Relaxed surfaces of Cr3Si6Li8F6 (I4/mmm)

Miller indices refer to the conventional cell with roughly a = 3.0 Å, c = 52.6 Å. A slab's termination, or an adsorbate's site, needn't be the most stable one. Unless it was free, the lattice is the bulk crystal's, which may come from another functional.

A (102) slab (21 Cr, 42 F, 56 Li and 42 Si atoms, net moment 25 μB), relaxed in r2SCAN with the first 61 atoms held:
161
Lattice="2.9775 0 0 0 54.2516 0 0 0 24.6462" pbc="T T F"
Cr 1.489 49.699 10.431
F 0 9.866 10.525
Li 0 36.994 10.526
Si 1.489 23.73 10.559
Li 0 11.786 10.737
F 0 38.912 10.737
Si 1.489 52.219 10.709
Cr 1.489 26.309 10.843
F 0 13.705 10.949
Li 0 40.832 10.949
Si 1.489 0.399 10.978
Si 1.489 28.887 11.128
Li 0 15.623 11.161
F 0 42.751 11.161
Cr 1.489 2.918 11.256
F 0 17.54 11.373
Si 1.489 31.446 11.411
Li 0 44.671 11.373
Li 1.489 5.846 11.579
Li 0 19.482 11.587
F 1.489 7.788 11.794
Li 1.489 34.909 11.793
Si 0 48.134 11.756
Cr 0 22.41 11.911
Li 1.489 9.705 12.005
F 1.489 36.829 12.005
Si 0 50.693 12.038
F 1.489 11.623 12.217
Si 0 24.93 12.189
Li 1.489 38.748 12.217
Cr 0 53.271 12.323
Li 1.489 13.542 12.429
F 1.489 40.667 12.429
Si 0 27.361 12.457
Si 0 1.598 12.608
F 1.489 15.462 12.641
Li 1.489 42.586 12.641
Cr 0 29.881 12.736
Si 0 4.156 12.89
Li 1.489 17.382 12.853
F 1.489 44.502 12.853
Li 0 32.809 13.059
Li 1.489 46.445 13.067
Si 1.489 20.845 13.236
Li 0 7.62 13.273
F 0 34.751 13.273
Cr 1.489 49.372 13.39
F 0 9.539 13.485
Si 1.489 23.403 13.518
Li 0 36.667 13.485
Li 0 11.459 13.697
F 0 38.586 13.697
Si 1.489 51.892 13.669
Cr 1.489 25.982 13.803
Si 1.489 0.072 13.937
F 0 13.378 13.909
Li 0 40.505 13.909
Li 0 15.296 14.121
Si 1.489 28.56 14.088
F 0 42.424 14.121
Cr 1.489 2.592 14.215
Li 0 33.459 7.206
Si 1.489 24.137 7.526
Cr 1.489 49.968 7.475
Li 0 8.482 7.597
F 0 35.313 7.617
Si 1.489 52.564 7.602
Li 0 19.183 7.709
F 0 10.261 7.82
Cr 1.489 26.685 7.812
Si 1.489 0.695 7.87
Si 1.489 21.193 7.891
Li 0 37.259 7.891
Si 1.489 29.274 7.96
F 0 39.176 7.991
Li 0 12.104 8.113
F 0 13.95 8.21
Cr 1.489 3.266 8.255
Li 0 41.089 8.294
Si 1.489 31.633 8.398
F 0 43.004 8.403
Li 0 15.766 8.531
F 0 17.583 8.498
Li 1.489 6.068 8.563
Li 0 44.876 8.638
F 1.489 8.063 8.775
Li 1.489 35.199 8.844
Si 0 48.39 8.767
Cr 0 22.817 8.909
Li 1.489 10.061 9.077
F 1.489 37.114 9.102
Si 0 51.085 9.055
Si 0 25.271 9.187
Li 1.489 39.061 9.251
Cr 0 53.588 9.341
F 1.489 11.94 9.358
Si 0 27.783 9.431
Li 1.489 13.843 9.507
F 1.489 40.969 9.515
Si 0 1.844 9.583
Li 1.489 42.895 9.652
F 1.489 15.727 9.765
Li 1.489 17.723 9.759
Cr 0 30.215 9.788
F 1.489 44.832 9.891
Si 0 4.502 9.954
Li 1.489 46.793 10.106
Li 0 33.073 10.154
Si 1.489 21.204 10.274
F 0 35.017 10.345
Li 0 7.913 10.393
F 0 17.274 14.302
Li 0 44.378 14.253
Si 1.489 31.087 14.373
Li 1.489 5.498 14.541
Li 0 19.218 14.492
Si 0 47.789 14.692
F 1.489 7.459 14.755
Cr 0 22.076 14.859
Li 1.489 34.567 14.887
F 1.489 36.564 14.881
Li 1.489 9.396 14.994
F 1.489 11.322 15.132
Li 1.489 38.447 15.139
Si 0 50.447 15.063
Si 0 24.507 15.215
F 1.489 40.35 15.288
Cr 0 52.954 15.305
Li 1.489 13.23 15.395
F 1.489 15.177 15.544
Si 0 27.02 15.459
Si 0 1.206 15.592
Li 1.489 42.23 15.569
Cr 0 29.474 15.737
Li 1.489 17.092 15.802
Si 0 3.9 15.879
F 1.489 44.228 15.871
Li 0 7.414 16.009
F 0 34.708 16.148
Li 0 36.524 16.115
Li 1.489 46.223 16.084
F 0 9.286 16.243
Si 1.489 20.657 16.249
Li 0 11.202 16.352
F 0 38.341 16.437
Cr 1.489 49.025 16.392
Li 0 40.187 16.533
F 0 13.114 16.655
Si 1.489 23.017 16.686
Li 0 15.031 16.755
Cr 1.489 25.606 16.835
Si 1.489 31.098 16.755
F 0 42.03 16.826
Si 1.489 51.596 16.776
Li 0 33.108 16.937
F 0 16.977 17.03
Li 0 43.808 17.049
Si 1.489 53.978 17.045
Si 1.489 28.154 17.12
Cr 1.489 2.322 17.171
Li 0 18.832 17.44

A (001) slab (3 Cr, 6 F, 8 Li and 6 Si atoms, net moment 2 μB), relaxed in r2SCAN with the first 13 atoms held:
23
Lattice="2.9775 0 0 0 2.9775 0 0 0 39.2931" pbc="T T F"
Si 0 0 12.621
Cr 1.489 1.489 13.844
Si 0 0 15.067
Si 1.489 1.489 16.438
Cr 0 0 17.602
Si 1.489 1.489 19.012
Li 0 0 20.547
F 0 0 22.501
Li 1.489 1.489 22.496
Li 0 0 24.43
F 1.489 1.489 24.428
F 0 0 26.36
Li 1.489 1.489 26.359
Li 0 0 7.086
Si 1.489 1.489 8.686
Cr 0 0 10.084
Si 1.489 1.489 11.25
Li 0 0 28.292
F 1.489 1.489 28.294
F 0 0 30.223
Li 1.489 1.489 30.237
Li 0 0 32.116
F 1.489 1.489 32.178

A (110) slab (15 Cr, 30 F, 40 Li and 30 Si atoms, net moment 12.5 μB), relaxed in r2SCAN:
115
Lattice="4.2108 0 0 -2.1054 26.9619 0 0 0 22.7015" pbc="T T F"
Si 0 4.961 6.791
Si 2.105 22.001 6.791
Li 2.105 6.618 6.865
Li 0 20.344 6.865
Si 2.105 1.21 6.975
Si 0 2.547 7.007
Si 2.105 24.415 7.007
Si 0 25.752 6.975
Cr 0 0 7.118
Cr 2.105 3.875 7.231
Cr 0 23.087 7.231
F 2.105 8.6 7.279
Li 0 8.73 7.336
Li 2.105 18.232 7.336
F 0 18.362 7.279
F 0 10.59 7.372
Li 2.105 10.578 7.424
F 2.105 12.511 7.41
F 0 14.451 7.41
Li 0 16.384 7.424
F 2.105 16.372 7.372
Li 0 12.519 7.458
Li 2.105 14.443 7.458
Cr 2.105 0 9.168
Si 0 1.236 9.19
Si 2.105 2.545 9.234
Cr 0 3.716 9.206
Li 0 6.556 9.154
Li 2.105 20.406 9.154
Cr 2.105 23.246 9.206
Si 0 24.417 9.234
Si 2.105 25.726 9.19
F 0 8.536 9.267
Li 2.105 8.509 9.28
F 2.105 18.426 9.267
Li 0 18.453 9.28
Si 2.105 5.134 9.352
Li 0 10.519 9.372
F 2.105 10.506 9.362
F 0 12.491 9.4
Li 2.105 12.489 9.382
Li 0 14.473 9.382
F 2.105 14.471 9.4
Li 2.105 16.443 9.372
F 0 16.456 9.362
Si 0 21.828 9.352
Cr 0 0 11.351
Si 2.105 1.21 11.351
Si 0 2.553 11.351
Cr 2.105 3.699 11.351
Si 0 5.134 11.351
Li 2.105 6.658 11.351
Li 0 8.496 11.351
F 2.105 8.558 11.351
F 0 10.482 11.351
Li 2.105 10.491 11.351
Li 0 12.487 11.351
F 2.105 12.479 11.351
F 0 14.483 11.351
Li 2.105 14.475 11.351
Li 0 16.471 11.351
F 2.105 16.48 11.351
F 0 18.404 11.351
Li 2.105 18.466 11.351
Li 0 20.304 11.351
Si 2.105 21.828 11.351
Cr 0 23.263 11.351
Si 2.105 24.409 11.351
Si 0 25.752 11.351
Si 2.105 5.134 13.35
Li 0 10.519 13.329
F 2.105 10.506 13.339
F 0 12.491 13.302
Li 2.105 12.489 13.319
Li 0 14.473 13.319
F 2.105 14.471 13.302
Li 2.105 16.443 13.329
F 0 16.456 13.339
Si 0 21.828 13.35
F 0 8.536 13.435
Li 2.105 8.509 13.421
F 2.105 18.426 13.435
Li 0 18.453 13.421
Cr 2.105 0 13.533
Si 0 1.236 13.511
Si 2.105 2.545 13.468
Cr 0 3.716 13.496
Li 0 6.556 13.548
Li 2.105 20.406 13.548
Cr 2.105 23.246 13.496
Si 0 24.417 13.468
Si 2.105 25.726 13.511
Li 0 12.519 15.244
Li 2.105 14.443 15.244
F 0 10.59 15.33
Li 2.105 10.578 15.278
F 2.105 12.511 15.292
F 0 14.451 15.292
Li 0 16.384 15.278
F 2.105 16.372 15.33
F 2.105 8.6 15.422
Li 0 8.73 15.366
Li 2.105 18.232 15.366
F 0 18.362 15.422
Cr 2.105 3.875 15.471
Cr 0 23.087 15.471
Cr 0 0 15.584
Si 2.105 1.21 15.726
Si 0 2.547 15.695
Si 2.105 24.415 15.695
Si 0 25.752 15.726
Li 2.105 6.618 15.836
Li 0 20.344 15.836
Si 0 4.961 15.911
Si 2.105 22.001 15.911

A (114) slab (15 Cr, 30 F, 40 Li and 30 Si atoms, net moment 12.5 μB), relaxed in r2SCAN:
115
Lattice="4.2108 0 0 2.1054 27.2887 0 0 0 24.6695" pbc="T T F"
Li 4.211 20.463 6.669
Si 2.105 21.964 6.973
F 4.211 8.437 7.542
Li 2.105 8.451 7.539
Cr 4.211 22.905 7.641
Si 2.105 24.236 7.63
Si 4.211 25.517 7.834
Li 4.211 10.241 7.979
F 2.105 10.253 7.961
Si 2.105 0.595 8.222
Cr 2.105 26.678 8.179
F 4.211 12.115 8.308
Li 2.105 12.113 8.358
Si 4.211 1.885 8.46
Si 4.211 4.268 8.552
F 2.105 13.993 8.651
Li 4.211 13.985 8.689
Cr 2.105 3.152 8.877
F 4.211 15.862 8.946
Li 2.105 5.812 8.975
Li 2.105 15.868 8.986
Li 2.105 19.698 8.96
Li 4.211 17.716 9.182
F 2.105 17.759 9.189
F 2.105 7.727 9.356
Li 4.211 7.913 9.35
Si 4.211 21.239 9.473
Cr 2.105 22.658 9.598
Si 4.211 23.819 9.841
Li 2.105 9.813 9.871
F 4.211 9.789 9.889
Si 2.105 25.119 10.008
Li 4.211 11.734 10.243
Cr 4.211 26.341 10.196
F 2.105 11.728 10.261
Si 4.211 0.266 10.416
Li 2.105 13.675 10.594
F 4.211 13.668 10.613
Si 2.105 1.55 10.661
Cr 4.211 2.717 10.815
F 2.105 15.617 10.944
Li 4.211 15.602 10.915
Li 4.211 5.514 11.134
Li 2.105 17.585 11.133
Si 2.105 4.073 11.162
F 4.211 17.526 11.175
Li 4.211 19.413 11.301
F 4.211 7.428 11.373
Li 2.105 7.428 11.461
Si 2.105 20.897 11.479
Cr 4.211 22.317 11.727
F 2.105 9.37 11.772
Li 4.211 9.386 11.793
Si 2.105 23.453 11.912
Si 4.211 24.791 12.137
Li 2.105 11.368 12.156
F 4.211 11.358 12.156
Cr 2.105 25.989 12.335
F 2.105 13.332 12.514
Li 4.211 13.322 12.513
Si 4.211 27.187 12.532
Si 4.211 1.236 12.757
Cr 2.105 2.373 12.942
Li 2.105 15.304 12.876
F 4.211 15.32 12.898
Si 4.211 3.792 13.191
Li 4.211 17.261 13.208
F 2.105 17.262 13.296
Li 2.105 5.276 13.369
Li 4.211 7.104 13.537
F 2.105 7.164 13.495
Li 2.105 19.176 13.536
Si 4.211 20.617 13.508
F 4.211 9.073 13.725
Li 2.105 9.088 13.755
Cr 2.105 21.973 13.855
Si 4.211 23.14 14.009
F 2.105 11.022 14.056
Li 4.211 11.015 14.075
Si 2.105 24.423 14.254
Li 2.105 12.956 14.427
F 4.211 12.962 14.409
Cr 4.211 25.637 14.473
Si 2.105 26.86 14.662
Si 2.105 0.871 14.828
F 2.105 14.901 14.781
Li 4.211 14.877 14.798
Cr 4.211 2.031 15.072
Si 2.105 3.45 15.197
Li 2.105 16.777 15.319
F 4.211 16.963 15.314
F 4.211 6.931 15.481
Li 2.105 6.974 15.487
Li 4.211 4.992 15.71
F 2.105 8.828 15.724
Li 4.211 8.822 15.684
Li 4.211 18.878 15.695
Cr 4.211 21.538 15.792
Li 2.105 10.705 15.98
F 4.211 10.697 16.019
Si 2.105 20.422 16.118
Si 2.105 22.804 16.209
Li 4.211 12.577 16.312
F 2.105 12.575 16.361
Si 4.211 24.095 16.448
Cr 2.105 25.301 16.49
Li 2.105 14.449 16.69
F 4.211 14.437 16.709
Si 4.211 26.462 16.836
Si 4.211 0.454 17.039
Cr 2.105 1.785 17.028
Li 4.211 16.239 17.13
F 2.105 16.253 17.127
Si 4.211 2.726 17.697
Li 2.105 4.227 18
